Relaxed structures: amorphous SiO2/HfO2 with an oxide layer of 75% Lu and 25% Nd

Each slab has the added oxide between SiO2 below and HfO2 above. Learned potentials melted, quenched and relaxed it. DFT then relaxed only its middle, for up to 12 steps.

A slab (Hf24Lu6Nd2O108Si24), relaxed in r2SCAN:
164
Lattice="10.5 0 0 0 10.5 0 0 0 29" pbc="T T F"
O 8.869 8.301 5.161
O 10.175 5.834 5.282
O 0.759 0.532 5.418
O 6.502 7.397 5.408
O 6.655 10.052 5.411
O 6.299 2.237 5.548
O 0.396 3.266 5.464
O 8.28 4 5.562
O 0.887 8.255 5.723
Si 10.03 7.358 5.849
Si 7.415 8.677 5.805
Si 9.808 4.388 5.957
O 5.803 4.938 5.96
Si 6.811 3.659 6.154
Si 0.844 1.93 6.269
Si 6.358 0.833 6.392
Si 0.954 9.727 6.404
Si 6.037 6.415 6.603
O 2.39 1.992 6.832
O 4.859 0.7 7.108
O 2.43 9.941 7.072
O 4.779 7.23 7.245
O 7.738 0.859 7.291
O 9.678 7.114 7.412
O 7.6 8.695 7.448
O 10.159 9.803 7.426
Si 3.263 0.778 7.543
O 10.222 1.77 7.469
O 9.866 4.404 7.571
O 6.827 3.411 7.751
O 7.197 6.24 7.762
Si 9.21 0.554 7.938
Si 8.287 7.394 8.18
O 2.878 5.903 8.313
Si 0.012 3.434 8.649
O 1.573 3.573 8.571
O 4.265 3.652 8.569
Si 3.914 7.117 8.588
Si 5.85 3.59 9.023
O 3.18 0.953 9.143
Si 2.895 4.457 9.088
O 3.182 8.376 9.249
O 8.963 0.525 9.489
O 6.53 4.874 9.729
O 8.651 7.728 9.679
O 4.798 6.648 9.887
O 9.745 3.316 10.005
O 0.838 8.039 10.007
O 6.033 2.472 10.209
O 0.841 0.921 10.29
Si 2.455 0.838 10.609
O 2.635 4.625 10.625
Si 9.884 7.926 10.738
Si 2.313 8.368 10.663
Si 9.893 0.402 10.826
Si 5.832 5.86 10.838
O 2.604 9.856 11.228
O 9.733 9.421 11.392
Si 9.376 3.078 11.639
Si 6.328 3.239 11.632
O 2.955 1.923 11.66
O 6.775 6.743 11.704
O 9.859 6.704 11.743
O 7.878 3.642 11.807
O 5.27 4.545 11.775
O 9.334 1.481 11.869
O 2.46 7.419 11.967
Lu 1.302 5.486 12.098
O 10.441 3.829 12.533
O 5.821 2.481 12.947
Hf 3.77 3.131 13.04
Lu 8.131 6.759 13.344
O 2.782 4.693 13.444
O 8.964 8.628 14.034
O 0.679 6.105 14.109
Lu 2.245 7.434 14.324
O 8.199 4.974 14.399
O 6.504 7.478 14.565
O 3.744 2.349 14.826
O 9.007 2.472 14.791
Lu 10.155 4.316 14.761
Lu 7.031 3.079 14.855
O 5.98 0.86 15.343
Si 9.875 9.034 15.309
O 0.971 8.785 15.364
Lu 7.147 9.434 15.439
O 9.347 0.061 15.616
O 3.704 6.989 15.698
Si 4.448 1.206 15.85
O 5.676 4.468 15.762
O 3.445 10.478 15.905
Hf 5.593 6.522 16.043
O 0.518 2.982 16.29
O 9.035 8.336 16.545
Hf 9.469 1.821 16.651
O 6.002 8.399 16.875
O 7.616 2.825 17.007
Nd 2.558 3.791 17.041
O 4.531 2.148 17.26
O 1.07 5.39 17.591
O 7.03 5.746 17.646
Nd 2.392 9.233 17.561
O 0.429 0.318 17.804
Hf 6.069 3.922 17.837
O 4.358 5.085 17.875
O 7.724 0.103 17.964
Hf 9.473 9.299 18.327
O 4.399 10.134 18.37
O 0.435 8.122 18.726
Hf 6.168 9.152 18.704
O 9.502 2.311 18.884
O 2.429 2.405 18.95
O 2.859 7.416 18.869
O 8.041 8.218 19.164
O 6.027 2.473 19.335
Hf 0.917 6.252 19.285
Hf 4.187 1.273 19.399
Hf 0.787 1.35 19.537
Hf 7.764 1.422 19.54
Hf 7.631 6.308 19.518
Hf 4.164 6.18 19.567
O 5.701 7.526 19.646
O 9.479 5.545 19.888
O 9.482 0.025 20.049
O 2.396 0.082 19.966
O 6.065 5.013 19.976
O 6.112 0.104 20.11
O 2.471 5.132 20.085
O 0.727 1.194 21.657
O 4.23 1.189 21.657
O 7.735 1.193 21.661
O 0.73 6.445 21.669
O 4.232 6.44 21.666
O 7.738 6.442 21.665
O 0.734 3.917 21.865
O 4.23 3.913 21.855
O 7.735 3.916 21.86
O 0.734 9.165 21.857
O 4.235 9.162 21.851
O 7.739 9.165 21.855
Hf 5.983 5.031 22.146
Hf 2.485 10.28 22.137
Hf 5.986 10.28 22.14
Hf 9.486 10.284 22.143
Hf 2.483 5.031 22.153
Hf 9.484 5.034 22.154
Hf 0.732 2.442 23.247
Hf 4.231 2.442 23.242
Hf 7.733 2.445 23.247
Hf 4.236 7.696 23.247
Hf 7.737 7.696 23.248
Hf 0.735 7.698 23.252
O 2.48 1.149 23.608
O 5.982 1.149 23.613
O 9.482 1.151 23.618
O 2.485 6.403 23.623
O 5.988 6.4 23.618
O 9.484 6.404 23.627
O 2.484 3.591 23.68
O 5.979 3.591 23.67
O 9.482 3.593 23.679
O 2.488 8.845 23.67
O 5.986 8.843 23.668
O 9.486 8.847 23.675

A slab (Hf24Lu6Nd2O108Si24), relaxed in r2SCAN:
164
Lattice="10.5 0 0 0 10.5 0 0 0 29" pbc="T T F"
O 4.819 0.511 5.287
O 5.513 8.206 5.439
O 2.461 5.691 5.45
O 10.147 10.12 5.527
O 2.208 0.648 5.615
O 3.628 3.132 5.641
O 5.112 5.533 5.627
O 7.657 6.452 5.592
O 1.726 8.403 5.554
O 7.354 10.024 5.555
O 10.402 6.494 5.821
Si 5.764 9.775 5.882
Si 3.611 1.467 5.963
Si 6.106 6.777 6.031
Si 1.202 9.896 6.033
Si 3.704 4.766 6.053
Si 1.471 6.856 6.088
Si 8.765 9.824 6.371
Si 8.962 6.721 6.563
O 8.879 8.307 6.968
O 5.441 9.821 7.489
O 8.666 0.412 7.561
O 3.866 1.414 7.564
O 6.324 6.992 7.636
O 1.096 9.805 7.638
O 8.414 3.063 7.709
O 3.632 4.993 7.674
O 1.766 6.825 7.697
O 8.94 5.704 7.842
Si 5.03 0.634 8.381
O 6.371 1.542 8.431
Si 7.987 1.631 8.358
O 0.914 1.62 8.468
Si 3.048 6.274 8.519
Si 8.961 4.293 8.639
O 4.09 7.516 8.717
Si 0.96 0.088 9.035
O 0.04 3.918 8.999
Si 5.631 7.111 9.076
Si 1.09 2.833 9.502
O 2.481 3.591 9.721
O 8.623 1.717 9.832
O 4.979 0.065 9.907
O 5.853 5.743 9.945
O 6.291 8.255 9.948
O 10.142 10.114 9.901
O 8.121 4.372 10.034
O 2.224 0.086 10.079
O 2.587 6.055 10.05
Si 8.966 0.407 10.721
Si 6.015 9.613 10.742
Si 6.694 4.674 10.841
Si 2.33 4.734 10.938
O 7.553 10.131 10.91
O 0.956 2.119 10.998
O 5.752 3.354 11.044
Si 2.222 1.081 11.407
O 3.627 1.856 11.685
O 0.913 4.722 11.682
O 3.558 4.463 11.959
O 9.38 0.994 12.135
Si 4.516 3.156 12.126
O 5.353 9.276 12.192
O 7.293 5.024 12.301
Nd 9.583 3.643 12.394
O 1.809 0.33 12.717
O 6.446 0.773 13.447
O 5.084 3.129 13.649
Si 5.92 9.733 13.652
Lu 8.51 0.298 13.917
Lu 1.305 9.395 14.012
O 7.206 8.901 14.147
O 9.428 5.067 14.212
O 2.749 7.867 14.266
O 9.245 2.272 14.424
Nd 6.441 5.265 14.483
O 4.294 5.733 14.517
O 9.847 9.325 14.579
O 1.576 5.409 14.824
O 4.805 9.975 14.841
Si 2.909 6.354 14.937
Lu 5.629 1.745 15.194
Si 0.018 5.311 15.364
O 2.054 10.119 15.825
Lu 8.673 8.214 15.944
O 7.55 0.728 15.99
O 6.897 3.445 16.006
O 6.917 6.9 16.074
Hf 3.575 8.89 16.113
O 10.242 6.675 16.2
Hf 8.75 2.503 16.263
O 10.383 4.053 16.452
O 3.011 6.962 16.474
O 5.2 1.754 17.504
O 5.12 8.948 17.55
O 10.19 1.762 17.611
O 10.228 8.889 17.644
O 2.397 1.905 17.815
O 5.101 5.268 17.809
Lu 1.117 0.061 17.931
Lu 1.189 7.17 17.905
O 7.646 8.82 17.86
O 2.081 5.144 17.994
O 7.67 5.221 17.97
Hf 6.369 6.943 18.015
O 2.546 8.908 17.957
Hf 6.467 0.111 18.082
O 7.671 1.97 18.113
Hf 1.125 3.418 18.114
Hf 6.289 3.611 18.211
Hf 3.63 5.347 19.348
O 10.073 6.919 19.347
Hf 3.694 1.767 19.376
O 10.071 3.639 19.406
Hf 9.064 8.791 19.364
O 4.974 0.104 19.51
Hf 9.074 1.739 19.516
Hf 8.874 5.326 19.531
O 4.857 7.107 19.461
Hf 3.819 8.851 19.48
O 10.143 0.048 19.641
O 4.785 3.502 19.558
O 7.617 0.057 19.806
O 7.563 7.072 19.835
O 2.409 0.113 19.869
O 2.283 3.465 19.887
O 2.383 7.07 19.859
O 7.51 3.623 19.953
O 3.483 1.812 21.527
O 8.736 1.812 21.545
O 3.479 5.311 21.527
O 8.731 5.316 21.545
O 3.485 8.825 21.529
O 8.74 8.822 21.546
O 0.954 1.812 21.732
O 6.21 1.814 21.738
O 0.951 5.311 21.728
O 6.205 5.316 21.731
O 0.957 8.814 21.733
O 6.211 8.817 21.737
Hf 2.071 0.064 22.014
Hf 7.325 0.065 22.031
Hf 2.067 3.562 22.011
Hf 7.321 3.565 22.027
Hf 2.066 7.063 22.01
Hf 7.32 7.065 22.028
Hf 4.73 1.814 23.118
Hf 9.988 1.81 23.128
Hf 4.729 5.314 23.116
Hf 9.985 5.31 23.127
Hf 4.733 8.817 23.116
Hf 9.99 8.812 23.128
O 0.637 0.061 23.548
O 3.44 0.069 23.489
O 8.694 0.065 23.507
O 0.633 3.561 23.546
O 3.436 3.565 23.485
O 5.876 3.567 23.546
O 8.69 3.563 23.501
O 0.633 7.058 23.544
O 3.437 7.066 23.479
O 5.875 7.064 23.547
O 8.691 7.065 23.502
O 5.88 0.064 23.55

A slab (Hf24Lu6Nd2O108Si24), relaxed in r2SCAN:
164
Lattice="10.5 0 0 0 10.5 0 0 0 29" pbc="T T F"
O 3.032 5.545 5.215
O 1.016 7.548 5.25
O 3.666 2.724 5.292
O 10.329 9.98 5.441
O 8.821 7.913 5.516
O 6.169 8.656 5.64
O 4.324 0.111 5.676
O 1.853 0.997 5.823
O 9.912 2.078 5.936
O 6.963 6.157 5.88
Si 2.386 6.914 5.897
O 3.54 8.05 5.878
Si 10.304 8.427 5.918
Si 3.625 4.202 5.981
Si 3.38 1.358 6.144
Si 7.364 7.682 6.184
Si 4.714 9.126 6.221
Si 0.332 0.782 6.259
O 5.187 4.408 6.349
O 7.902 3.769 6.369
O 10.488 4.592 6.66
Si 6.7 4.818 6.726
Si 9.413 3.357 6.804
O 2.556 3.998 7.205
O 1.871 6.428 7.381
O 10.494 8.426 7.549
Si 1.29 4.928 7.617
O 3.558 1.579 7.75
O 7.48 7.823 7.783
O 4.841 9.188 7.823
O 0.295 0.471 7.862
O 6.757 5.049 8.337
O 9.469 2.91 8.365
Si 10.331 9.633 8.638
O 4.723 3.605 8.965
O 0.812 4.687 9.117
O 8.784 9.717 9.083
Si 4.025 2.137 9.176
Si 7.716 8.505 9.228
Si 5.043 9.846 9.304
O 5.111 0.961 9.522
Si 10.036 3.807 9.612
Si 6.034 4.338 9.64
O 6.405 9.189 9.848
O 0.706 9.218 9.931
O 8.841 4.784 10.005
O 2.792 2.267 10.225
O 8.266 7.397 10.269
O 3.841 9.394 10.28
O 6.366 5.655 10.576
O 6.432 3.195 10.773
Si 7.989 5.891 10.827
O 0.171 3.004 10.892
Si 1.839 3.07 11.322
O 2.297 4.568 11.542
Si 0.659 8.824 11.502
O 4.572 7.256 11.584
Si 3.801 8.691 11.725
O 2.195 8.369 11.933
O 10.4 7.53 12.067
O 8.378 5.701 12.345
O 0.144 10.175 12.265
Si 6.184 3.257 12.403
O 1.781 2.196 12.686
O 5.383 4.639 12.774
Lu 1.759 6.186 12.819
Si 5.072 6.247 12.811
O 5.308 1.978 12.956
O 4.205 9.604 13.012
O 8.002 9.74 13.012
O 7.579 3.109 13.209
Lu 8.494 7.532 13.403
Si 9.506 10.21 13.447
Lu 9.729 3.182 13.473
O 6.288 7.012 13.591
Lu 3.349 1.265 13.653
O 0.508 4.787 13.831
O 3.78 6.429 13.785
O 9.338 1.168 14.103
Nd 6.913 0.953 14.439
O 9.882 9.087 14.538
O 1.271 6.99 14.725
Lu 4.712 8.232 14.869
O 8.804 6.333 15.144
O 2.435 0.159 15.199
O 3.56 2.538 15.544
O 9.552 3.542 15.626
Hf 0.1 5.683 15.608
Lu 1.199 8.864 15.645
O 6.173 2.929 15.764
Nd 6.938 5.204 15.769
O 5.961 9.809 15.755
O 5.972 7.211 16.286
O 3.167 8.159 16.308
Si 4.774 3.078 16.549
Hf 2.738 1.118 16.956
O 0.072 7.518 16.972
O 4.69 4.565 17.248
O 1.065 2.013 17.38
O 0.599 4.771 17.46
Hf 9.87 3.164 17.565
Hf 6.182 8.669 17.607
O 4.514 1.988 17.711
O 8.135 4.404 17.653
O 1.464 9.883 17.656
O 8.015 9.688 17.762
O 4.41 9.943 17.948
Hf 9.377 8.157 18.341
Hf 3.064 8.364 18.279
O 7.623 7.161 18.384
O 4.833 7.359 18.716
O 2.455 6.561 18.833
O 9.595 1.504 18.885
Hf 4.364 5.415 19.138
Hf 0.982 0.449 19.327
O 2.748 1.312 19.267
Hf 8.065 5.415 19.338
Hf 7.959 0.433 19.405
Hf 4.763 0.764 19.434
O 6.511 1.719 19.388
Hf 0.996 5.365 19.37
O 9.866 6.653 19.546
O 9.76 4.109 19.735
O 2.739 4.285 19.826
O 6.183 4.723 19.77
O 9.796 9.542 19.799
O 6.246 9.639 19.768
O 2.461 9.36 19.916
O 0.97 0.207 21.466
O 4.477 0.209 21.461
O 7.98 0.203 21.47
O 0.966 5.455 21.466
O 4.475 5.454 21.462
O 7.971 5.454 21.466
O 4.478 8.184 21.646
O 0.97 2.93 21.655
O 4.473 2.933 21.655
O 7.97 2.926 21.655
O 0.974 8.182 21.658
O 7.98 8.179 21.658
Hf 9.719 4.049 21.948
Hf 2.721 4.051 21.948
Hf 6.224 4.051 21.95
Hf 2.727 9.302 21.944
Hf 6.231 9.302 21.944
Hf 9.727 9.302 21.955
Hf 0.972 1.466 23.047
Hf 4.474 1.467 23.045
Hf 0.971 6.716 23.047
Hf 4.474 6.719 23.039
Hf 7.973 6.714 23.048
Hf 7.972 1.465 23.051
O 2.728 0.178 23.412
O 6.225 0.178 23.414
O 9.727 0.177 23.427
O 2.722 5.43 23.412
O 6.224 5.428 23.418
O 9.721 5.425 23.418
O 2.721 2.619 23.475
O 6.222 2.619 23.479
O 9.721 2.617 23.476
O 2.727 7.869 23.469
O 6.222 7.87 23.47
O 9.724 7.867 23.483

A slab (Hf24Lu6Nd2O108Si24), relaxed in r2SCAN:
164
Lattice="10.5 0 0 0 10.5 0 0 0 29" pbc="T T F"
O 9.397 2.346 5.202
O 0.727 4.237 5.236
O 8.346 4.826 5.209
Si 9.644 3.925 5.604
O 1.41 1.772 5.672
O 10.32 10.194 5.693
O 6.551 6.678 5.816
O 3.377 3.662 5.879
Si 10.37 1.303 5.988
Si 1.814 3.294 6.082
O 2.364 9.515 6.197
Si 7.235 5.285 6.326
O 4.699 8.564 6.421
O 6.019 4.172 6.471
Si 0.819 9.331 6.648
O 4.219 6.012 6.741
Si 5.361 7.169 6.808
Si 4.443 4.417 6.863
O 0.429 7.787 6.976
O 9.6 4.135 7.191
Si 3.451 9.07 7.325
O 9.992 1.498 7.57
O 1.483 3.366 7.68
O 7.773 5.666 7.835
O 0.869 9.965 8.148
O 2.749 7.837 8.163
Si 0.24 4.218 8.309
Si 1.226 7.245 8.325
O 5.928 7.349 8.336
O 4.053 10.207 8.328
O 4.112 3.984 8.388
O 0.948 5.666 8.421
Si 10.428 0.563 8.823
Si 7.05 6.434 9.052
O 7.312 2.54 9.39
O 8.978 0.252 9.578
O 10.088 3.648 9.653
O 0.514 7.758 9.694
Si 4.531 0.145 9.78
O 6.149 0.255 9.792
O 3.666 1.499 9.82
O 6.411 5.179 9.808
O 0.888 1.269 9.948
Si 3.982 4.089 10.04
Si 7.536 1.065 10.061
O 7.93 7.277 10.088
Si 6.816 3.744 10.403
O 2.496 3.485 10.486
Si 2.283 1.889 10.575
O 3.787 5.577 10.691
O 5.268 3.36 10.843
O 3.982 9.74 11.037
Si 9.74 4.091 11.191
O 10.102 5.654 11.181
Si 0.328 7.087 11.163
O 8.096 3.976 11.41
O 7.89 1.317 11.597
Si 7.967 7.738 11.678
O 1.767 6.905 11.822
O 7.545 9.292 11.828
O 1.234 9.565 11.783
O 9.638 7.944 11.934
Lu 9.658 10.197 11.881
O 2.489 1.254 12.06
Si 3.146 6.094 12.105
Si 2.7 10.081 12.105
O 0.154 3.255 12.213
O 7.027 6.987 12.699
O 4.12 7.074 12.921
O 2.745 4.951 13.214
Lu 5.623 8.671 13.15
O 3.394 9.703 13.506
O 9.329 0.457 13.707
Lu 7.496 1.417 13.677
Hf 1.267 3.669 13.914
O 6.12 10.498 14.266
O 10.213 4.665 14.485
O 1.089 1.953 14.833
O 3.744 2.375 14.901
Lu 2.787 0.47 15.107
O 8.627 2.604 15.114
Nd 3.562 6.431 15.188
O 5.632 7.863 15.234
O 8.946 7.574 15.325
Si 9.018 4.162 15.467
O 7.694 5.066 15.461
O 0.867 9.888 15.498
Hf 9.976 0.93 15.645
O 2.222 4.293 15.901
O 4.779 4.666 15.981
O 1.52 6.891 15.988
Hf 7.263 6.949 16.001
Si 3.673 3.429 16.093
O 8.465 10.233 16.108
Hf 0.083 8.168 16.189
Lu 6.026 9.984 16.355
O 3.934 10.309 16.719
O 9.68 4.201 16.959
O 7.184 8.499 17.516
O 3.822 2.931 17.623
O 10.01 1.217 17.677
Hf 1.33 5.252 17.707
O 6.876 0.718 17.928
O 3.269 6.085 17.859
O 6.848 6.087 17.869
O 10.205 6.488 17.937
O 10.347 9.039 17.947
Lu 5.004 4.702 18.204
Hf 8.601 10.09 18.201
O 6.736 3.591 18.447
Hf 8.447 4.77 18.512
O 1.079 3.647 18.747
Nd 3.446 0.207 18.981
O 4.943 8.567 19.221
Hf 0.034 2.13 19.444
Hf 6.786 7.551 19.43
O 1.972 8.669 19.371
Hf 6.979 1.937 19.517
Hf 3.375 7.295 19.538
Hf 0.018 7.736 19.546
O 8.83 3.29 19.695
O 8.541 8.627 19.686
O 1.517 6.177 19.841
O 8.673 0.789 19.922
O 1.507 0.9 19.959
O 5.255 1.027 20.017
O 5.162 6.055 19.955
O 8.534 6.122 19.97
O 3.387 2.086 21.608
O 6.888 2.088 21.609
O 10.381 2.09 21.61
O 3.387 7.338 21.62
O 6.888 7.34 21.622
O 10.38 7.341 21.622
O 3.389 4.813 21.812
O 6.891 4.813 21.814
O 10.39 4.815 21.816
O 3.389 10.059 21.806
O 6.89 10.06 21.809
O 10.388 10.062 21.809
Hf 1.639 0.675 22.091
Hf 5.14 0.674 22.091
Hf 8.638 0.678 22.094
Hf 1.639 5.928 22.105
Hf 5.141 5.926 22.105
Hf 8.639 5.931 22.109
Hf 3.389 3.337 23.194
Hf 6.89 3.337 23.197
Hf 10.389 3.339 23.197
Hf 3.389 8.593 23.201
Hf 6.889 8.592 23.203
Hf 10.388 8.594 23.204
O 1.638 2.045 23.562
O 5.139 2.044 23.563
O 8.637 2.045 23.569
O 1.643 4.485 23.628
O 5.139 4.484 23.627
O 8.641 4.486 23.629
O 1.636 7.298 23.576
O 5.138 7.297 23.577
O 8.636 7.298 23.584
O 1.64 9.74 23.622
O 5.138 9.74 23.623
O 8.639 9.742 23.625

A slab (Hf24Lu6Nd2O108Si24), relaxed in r2SCAN:
164
Lattice="10.5 0 0 0 10.5 0 0 0 29" pbc="T T F"
O 9.19 0.723 5.171
O 6.332 1.3 5.151
O 3.861 0.31 5.314
O 1.359 10.039 5.397
O 3.289 8.157 5.578
O 3.444 5.372 5.73
Si 7.74 1.018 5.925
Si 10.483 0.13 6.043
Si 4.929 1.329 6.004
Si 2.856 9.693 5.96
O 4.402 2.863 6.084
Si 3.821 6.833 6.357
O 5.456 6.79 6.374
O 7.414 4.981 6.644
O 1.947 3.514 6.73
Si 3.469 4.04 6.68
O 8.003 7.577 6.74
O 7.447 10.14 6.707
O 0.426 1.409 6.913
O 7.867 2.301 6.912
O 9.841 3.925 6.878
O 9.927 9.384 6.916
Si 6.879 6.454 7.068
Si 0.567 2.962 7.304
Si 8.284 3.799 7.339
Si 8.409 9.022 7.345
O 5.157 0.792 7.538
O 3.045 9.826 7.59
O 3.082 6.84 7.835
O 3.98 4.497 8.185
O 5.314 8.679 8.358
Si 4.472 10.071 8.364
O 6.716 6.516 8.688
O 0.556 2.949 8.922
O 8.104 3.951 8.931
O 8.279 9.181 8.937
Si 3.247 5.73 8.971
Si 5.573 7.42 9.434
O 1.83 5.284 9.573
O 4.311 6.511 9.923
O 4.246 10.409 9.881
O 5.561 3.62 10.143
Si 1.382 3.779 10.137
Si 7.168 3.81 10.243
O 2.88 3.109 10.335
Si 8.842 9.19 10.472
O 10.389 9.694 10.7
O 6.279 7.712 10.872
O 7.643 2.446 10.96
O 7.523 5.192 11.025
Si 4.299 3.222 11.13
O 8.759 7.691 11.13
Si 3.99 0.226 11.407
O 7.937 10.25 11.352
O 0.601 3.927 11.515
Si 7.464 6.732 11.451
O 2.343 0.043 11.655
O 4.49 1.714 11.706
Si 0.981 9.662 11.893
Si 8.006 1.291 11.986
O 1.419 8.136 12.192
O 9.53 1.593 12.438
O 4.319 4.22 12.37
O 4.677 9.792 12.504
O 7.233 6.619 13.056
O 2.3 5.76 13.216
O 7.059 1.186 13.288
O 0.503 10.246 13.375
Si 1.558 7.154 13.498
Lu 0.51 4.402 13.577
Si 10.281 1.188 13.813
O 8.823 4.439 13.931
Nd 6.783 9.351 13.92
O 0.97 2.221 14.173
Si 7.554 5.395 14.188
O 0.128 6.71 14.174
Nd 3.099 10.087 14.203
Hf 4.047 4.421 14.334
O 6.327 4.339 14.527
O 2.327 8.009 14.646
O 4.021 2.536 14.854
O 9.2 1.201 15.008
O 4.902 9.145 15.102
O 8.792 9.066 15.08
Lu 7.217 2.264 15.172
O 2.182 4.492 15.447
O 7.656 6.473 15.423
O 4.492 5.903 15.712
O 6.718 0.285 15.932
Hf 9.577 7.347 15.957
Lu 2.216 2.329 16.07
Lu 2.569 6.572 16.322
O 3.031 0.137 16.452
O 9.635 5.469 16.661
Hf 8.834 10.387 16.764
Lu 6.177 6.115 16.954
Hf 5.089 9.83 16.957
O 0.271 0.047 17.148
O 0.837 7.745 17.138
O 8.238 2.045 17.28
O 0.514 3.069 17.334
O 6.229 8.271 17.412
O 8.858 8.424 17.52
O 3.589 8.344 17.641
O 3.277 2.961 17.798
Hf 9.256 3.952 17.831
O 7.018 4.218 17.753
Hf 1.85 9.598 17.901
O 5.348 0.943 18.356
O 2.546 5.937 18.423
Hf 1.735 4.128 18.552
O 7.82 10.43 18.733
O 7.812 6.387 18.876
Hf 7.144 1.767 19.047
O 5.16 5.822 19.036
O 10.477 4.946 19.142
Hf 7.421 8.409 19.143
O 2.641 0.32 19.182
Lu 0.09 7.082 19.284
Hf 3.775 1.863 19.421
Hf 3.811 7.296 19.451
O 8.402 3.319 19.739
Hf 6.814 4.895 19.683
O 1.928 8.223 19.784
O 5.598 3.043 19.949
O 5.463 8.406 19.963
O 2.184 3.066 20.066
O 9.15 8.379 20.079
O 0.228 1.728 21.605
O 3.725 1.729 21.607
O 7.227 1.728 21.606
O 0.229 6.979 21.61
O 3.726 6.978 21.611
O 7.224 6.98 21.61
O 0.226 4.25 21.798
O 3.726 4.251 21.803
O 7.227 4.251 21.801
O 0.226 9.5 21.801
O 3.729 9.503 21.8
O 7.225 9.5 21.804
Hf 1.975 3.133 22.091
Hf 5.476 3.133 22.091
Hf 8.976 3.132 22.091
Hf 1.977 8.383 22.094
Hf 5.475 8.382 22.097
Hf 8.976 8.382 22.095
Hf 0.227 0.467 23.187
Hf 3.728 0.467 23.188
Hf 7.227 0.466 23.189
Hf 0.227 5.716 23.189
Hf 3.725 5.717 23.192
Hf 7.226 5.716 23.19
O 1.975 1.756 23.563
O 5.477 1.751 23.558
O 8.976 1.752 23.559
O 1.974 4.565 23.617
O 5.477 4.561 23.62
O 8.977 4.563 23.618
O 1.976 7.007 23.566
O 5.473 7.002 23.566
O 8.976 7.003 23.564
O 1.978 9.817 23.616
O 5.475 9.811 23.625
O 8.977 9.813 23.621

A slab (Hf24Lu6Nd2O108Si24), relaxed in r2SCAN:
164
Lattice="10.5 0 0 0 10.5 0 0 0 29" pbc="T T F"
O 3.067 4.83 5.133
O 4.667 7.1 5.201
O 5.625 4.54 5.253
O 2.52 8.545 5.328
O 5.421 1.825 5.514
O 1.335 2.779 5.543
Si 4.436 5.567 5.647
O 4.965 9.688 5.646
O 0.708 10.421 5.585
O 0.04 7.7 5.663
O 9.241 5.176 5.773
Si 4.02 8.399 5.937
O 3.071 0.876 6.034
O 7.597 3.036 6.012
Si 1.106 8.886 6.045
Si 1.522 1.25 6.148
Si 5.995 3.208 6.118
Si 2.011 4.146 6.175
Si 4.64 0.647 6.279
Si 10.241 6.297 6.441
O 1.077 5.396 6.629
Si 8.636 4.002 6.743
O 4.352 5.691 7.268
O 9.753 3.099 7.484
O 2.792 3.655 7.528
O 5.402 3.393 7.642
O 3.855 8.33 7.567
O 1.115 1.322 7.693
O 1.316 8.785 7.672
O 5.012 0.699 7.864
O 7.817 4.798 7.899
O 9.558 6.74 7.86
Si 4.153 4.334 8.127
Si 10.461 2.067 8.502
Si 2.661 8.774 8.589
Si 8.626 5.834 8.829
O 2.981 10.259 9.21
Si 4.414 0.537 9.333
O 9.575 0.878 9.277
O 0.614 2.968 9.734
O 4.141 4.475 9.714
O 2.447 7.675 9.716
O 9.663 5.1 9.812
O 7.544 6.535 9.783
O 4.582 1.997 10.018
O 5.285 10.046 10.229
Si 0.407 4.367 10.541
Si 4.979 3.444 10.649
O 1.778 5.27 10.56
O 6.476 4.155 10.668
Si 8.945 0.622 10.789
Si 6.825 5.729 10.997
Si 1.981 6.843 11.01
O 7.689 10.059 11.019
O 5.425 6.482 11.218
O 8.514 2.061 11.293
O 0.512 7.216 11.558
Si 6.152 10.112 11.573
O 10.026 10.446 11.896
O 10.406 4.324 12.106
O 3.153 7.245 12.115
O 4.587 3.283 12.211
O 7.731 5.873 12.354
Si 4.757 7.374 12.371
O 5.532 8.832 12.418
O 5.952 0.961 12.47
Hf 9.873 6.297 12.907
Si 5.361 2.285 13.272
Nd 8.948 2.728 13.3
Si 9.725 9.789 13.36
O 9.419 8.219 13.591
O 6.619 3.211 13.838
O 5.104 6.678 13.821
O 8.486 0.15 14.028
O 0.956 6.313 14.116
O 4.359 1.791 14.393
O 9.038 4.865 14.385
Lu 6.904 5.278 14.37
O 0.56 10.086 14.36
O 0.333 2.352 14.714
O 3.199 8.847 15.309
Si 0.635 0.912 15.396
Nd 0.721 4.63 15.57
Lu 1.222 7.854 15.599
O 5.961 9.047 15.595
Lu 4.29 0.176 15.691
Hf 4.576 7.421 15.708
Hf 7.625 10.126 15.831
O 2.066 0.926 16.166
O 6.522 1.093 16.196
O 6.176 6.136 16.194
O 2.763 6.353 16.186
O 9.785 0.595 16.327
O 10.081 6.46 16.344
O 4.536 7.608 17.791
O 4.413 0.191 17.911
O 7.983 10.039 17.927
O 1.132 4.89 18.005
O 1.069 7.501 18.033
O 8.039 7.493 18.032
O 7.983 4.979 18.133
O 4.503 5.08 18.187
O 0.874 10.018 18.198
Hf 6.316 6.322 18.261
Hf 9.706 6.344 18.266
Hf 2.799 6.36 18.302
Hf 9.726 0.737 18.381
Lu 2.449 0.959 18.384
Lu 6.382 1.046 18.4
O 0.558 2.192 18.68
O 8.338 2.138 18.759
O 2.948 2.71 19.447
O 6.009 2.732 19.518
Lu 4.507 9.041 19.599
Hf 1.14 3.794 19.679
Hf 7.855 3.795 19.703
Hf 1.06 8.77 19.733
Hf 7.956 8.798 19.689
Hf 4.475 3.92 19.772
O 2.805 7.72 19.814
O 6.254 7.729 19.772
O 9.762 7.685 19.88
O 9.776 4.773 20.054
O 6.37 10.296 20.136
O 2.692 5.142 20.162
O 6.277 5.142 20.164
O 2.641 10.293 20.181
O 9.636 10.277 20.168
O 0.991 3.881 21.831
O 4.488 3.879 21.833
O 7.988 3.88 21.831
O 0.99 9.131 21.829
O 4.488 9.129 21.831
O 7.99 9.13 21.828
O 0.991 1.158 22.024
O 4.49 1.157 22.025
O 7.989 1.156 22.023
O 0.991 6.407 22.025
O 4.49 6.405 22.028
O 7.991 6.406 22.024
Hf 2.74 0.044 22.314
Hf 6.239 0.043 22.313
Hf 9.74 0.044 22.313
Hf 2.739 5.293 22.316
Hf 6.24 5.293 22.316
Hf 9.74 5.293 22.315
Hf 0.991 2.629 23.414
Hf 4.49 2.628 23.415
Hf 7.99 2.628 23.414
Hf 0.99 7.88 23.414
Hf 4.491 7.879 23.415
Hf 7.991 7.879 23.412
O 2.741 1.481 23.839
O 6.24 1.483 23.838
O 9.739 1.481 23.837
O 2.737 3.924 23.791
O 6.239 3.925 23.79
O 9.74 3.922 23.787
O 2.74 6.732 23.84
O 6.242 6.734 23.838
O 9.74 6.732 23.839
O 2.738 9.174 23.788
O 6.241 9.174 23.787
O 9.738 9.173 23.785
